Relaxed surfaces of HfW (Pm-3m)

Miller indices refer to the conventional cell with roughly a = 3.3 Å. A slab's termination, or an adsorbate's site, needn't be the most stable one. Unless it was free, the lattice is the bulk crystal's, which may come from another functional.

A (110) slab (7 Hf and 7 W atoms), relaxed in r2SCAN:
14
Lattice="3.3195 0 0 0 4.6945 0 0 0 29.0835" pbc="T T F"
Hf 0 0 7.421
W 1.66 2.347 7.774
W 1.66 0 9.639
Hf 0 2.347 9.938
Hf 0 0 12.176
W 1.66 2.347 12.243
W 1.66 0 14.542
Hf 0 2.347 14.542
W 1.66 2.347 16.84
Hf 0 0 16.908
Hf 0 2.347 19.146
W 1.66 0 19.445
W 1.66 2.347 21.31
Hf 0 0 21.663

A (100) slab (10 Hf and 10 W atoms), relaxed in r2SCAN with the first 8 atoms held:
20
Lattice="3.3195 0 0 0 6.639 0 0 0 29.9378" pbc="T T F"
W 1.66 1.66 12.479
W 1.66 4.979 12.479
Hf 0 0 14.139
Hf 0 3.32 14.139
W 1.66 1.66 15.799
W 1.66 4.979 15.799
Hf 0 0 17.459
Hf 0 3.32 17.459
Hf 0 0 7.582
Hf 0 3.32 7.582
W 1.66 1.659 9.065
W 1.66 4.98 9.065
Hf 0 0 10.777
Hf 0 3.32 10.779
W 1.66 2.007 19.361
W 1.66 4.633 19.361
Hf 0 0 20.613
Hf 0 3.32 21.354
W 1.66 1.2 22.464
W 1.66 5.439 22.464

A (210) slab (20 Hf and 20 W atoms), relaxed in r2SCAN:
40
Lattice="3.3195 0 0 0 14.8453 0 0 0 29.8453" pbc="T T F"
Hf 0 0.252 7.755
W 1.66 9.257 8.529
W 1.66 2.438 8.721
Hf 0 4.843 8.687
Hf 0 11.72 8.897
W 1.66 6.955 9.619
W 1.66 14.038 9.59
Hf 0 1.313 10.647
Hf 0 8.955 10.655
W 1.66 3.722 10.82
W 1.66 11.161 11.095
Hf 0 5.895 11.852
Hf 0 13.297 11.914
W 1.66 8.047 12.776
W 1.66 0.697 12.853
Hf 0 3.004 13.388
Hf 0 10.399 13.459
W 1.66 5.205 14.204
W 1.66 12.618 14.163
Hf 0 0.007 14.941
Hf 0 7.416 14.905
W 1.66 2.218 15.641
W 1.66 9.65 15.682
Hf 0 11.869 16.387
Hf 0 4.418 16.457
W 1.66 6.726 16.992
W 1.66 14.221 17.07
Hf 0 8.971 17.932
Hf 0 1.528 17.994
W 1.66 11.107 18.751
W 1.66 3.7 19.025
Hf 0 6.11 19.199
Hf 0 13.313 19.191
W 1.66 0.468 20.226
W 1.66 8.23 20.255
Hf 0 10.548 20.948
W 1.66 4.985 21.125
Hf 0 2.58 21.158
W 1.66 13.011 21.316
Hf 0 7.171 22.09

A (111) slab (16 Hf and 16 W atoms), relaxed in r2SCAN:
32
Lattice="4.6945 0 0 0 8.1311 0 0 0 30.3322" pbc="T T F"
W 0 0.144 8.022
Hf 0 2.916 8.545
Hf 2.347 6.626 8.45
W 2.347 1.17 9.169
W 0 5.696 9.545
Hf 2.347 4.003 10.286
Hf 0 0.083 10.575
W 0 2.771 11.309
W 2.347 6.663 11.27
Hf 2.347 1.355 12.273
Hf 0 5.384 12.327
W 2.347 4.023 13.2
W 0 8.115 13.335
Hf 0 2.713 14.198
Hf 2.347 6.758 14.185
W 2.347 1.351 15.127
W 0 5.425 15.206
Hf 0 0.018 16.147
Hf 2.347 4.063 16.134
W 2.347 6.792 16.998
W 0 2.753 17.132
Hf 2.347 1.392 18.005
Hf 0 5.421 18.059
W 2.347 4.005 19.024
W 0 0.113 19.063
Hf 2.347 6.693 19.757
Hf 0 2.773 20.046
W 2.347 1.08 20.787
W 0 5.606 21.164
Hf 2.347 3.86 21.787
Hf 0 0.15 21.882
W 2.347 6.632 22.31

A (221) slab (28 Hf and 28 W atoms), relaxed in r2SCAN:
56
Lattice="7.4227 0 0 -2.9691 8.9072 0 0 0 30.4911" pbc="T T F"
Hf 1.278 3.616 7.693
W 1.024 0.908 8.072
Hf 0.014 7.308 8.203
W 3.394 1.334 8.765
W 2.492 5.675 8.786
Hf 4.767 3.889 8.946
Hf 2.943 8.454 9.139
W 5.055 6.594 9.597
W -0.474 2.118 9.711
W 2.236 3.068 10.225
Hf -0.022 4.917 10.209
Hf 1.529 0.247 10.584
W 0.813 7.544 10.746
Hf 4.474 1.391 11.354
Hf 3.011 5.784 11.386
W 5.249 4.031 11.805
W 3.676 8.571 11.894
Hf 0.019 2.39 12.494
Hf -1.491 6.706 12.454
W 0.748 5.095 12.999
W 2.256 0.437 13.329
Hf 2.933 3.324 13.453
Hf 1.565 7.788 13.547
W 5.177 1.706 14.064
W 3.708 5.91 14.308
Hf -1.403 4.398 14.638
Hf 4.307 8.811 14.65
W -0.744 7.323 15.124
W 0.744 2.574 15.367
Hf 3.116 1.086 15.841
Hf 1.403 5.499 15.853
W 3.715 3.987 16.183
W 2.246 8.191 16.427
Hf 5.858 2.109 16.944
Hf 4.489 6.573 17.038
W 0.713 0.553 17.162
W -0.748 4.801 17.492
Hf 1.491 3.191 18.037
Hf -0.019 7.507 17.997
W 3.747 1.326 18.597
W 2.174 5.866 18.686
Hf 4.411 4.113 19.105
Hf 2.949 8.506 19.137
W 6.61 2.352 19.745
Hf 1.44 0.743 19.907
Hf 0.022 4.98 20.282
W -2.236 6.828 20.266
W 0.474 7.779 20.78
W 2.368 3.303 20.894
Hf 4.48 1.442 21.352
Hf 2.655 6.008 21.545
W 4.931 4.222 21.705
W 4.029 8.563 21.727
Hf -0.014 2.589 22.288
W 1.945 0.081 22.419
Hf -1.278 6.281 22.799

A (211) slab (11 Hf and 11 W atoms), relaxed in r2SCAN:
22
Lattice="4.6945 0 0 0 5.7496 0 0 0 28.5519" pbc="T T F"
Hf 0 5.59 7.52
W 0 2.576 7.838
W 2.347 1.151 8.621
Hf 2.347 3.926 8.885
W 0 4.742 10.128
Hf 0 1.872 10.308
Hf 2.347 5.744 11.54
W 2.347 2.878 11.614
W 0 0.959 12.929
Hf 0 3.85 12.908
Hf 2.347 1.917 14.276
W 2.347 4.791 14.276
W 0 2.875 15.623
Hf 0 5.733 15.644
W 2.347 0.955 16.938
Hf 2.347 3.838 17.012
Hf 0 1.961 18.244
W 0 4.841 18.424
Hf 2.347 5.657 19.667
W 2.347 2.682 19.931
W 0 1.257 20.714
Hf 0 3.993 21.032

A (310) slab (15 Hf and 15 W atoms), relaxed in r2SCAN:
30
Lattice="3.3195 0 0 0 10.4972 0 0 0 29.6961" pbc="T T F"
Hf 0 0.076 7.567
W 1.66 4.691 7.771
Hf 0 7.118 8.434
W 1.66 2.238 8.5
W 1.66 9.445 9.371
Hf 0 4.142 9.834
W 1.66 6.314 10.527
Hf 0 1.005 10.596
Hf 0 8.408 11.54
W 1.66 3.02 11.905
W 1.66 10.485 12.74
Hf 0 5.285 12.755
W 1.66 7.458 13.69
Hf 0 2.043 13.889
W 1.66 4.199 14.848
Hf 0 9.448 14.848
Hf 0 6.354 15.807
W 1.66 0.94 16.006
Hf 0 3.113 16.941
W 1.66 8.41 16.956
W 1.66 5.377 17.791
Hf 0 10.487 18.157
Hf 0 7.393 19.1
W 1.66 2.084 19.169
Hf 0 4.256 19.862
W 1.66 9.45 20.325
W 1.66 6.16 21.196
Hf 0 1.28 21.262
W 1.66 3.707 21.926
Hf 0 8.322 22.129
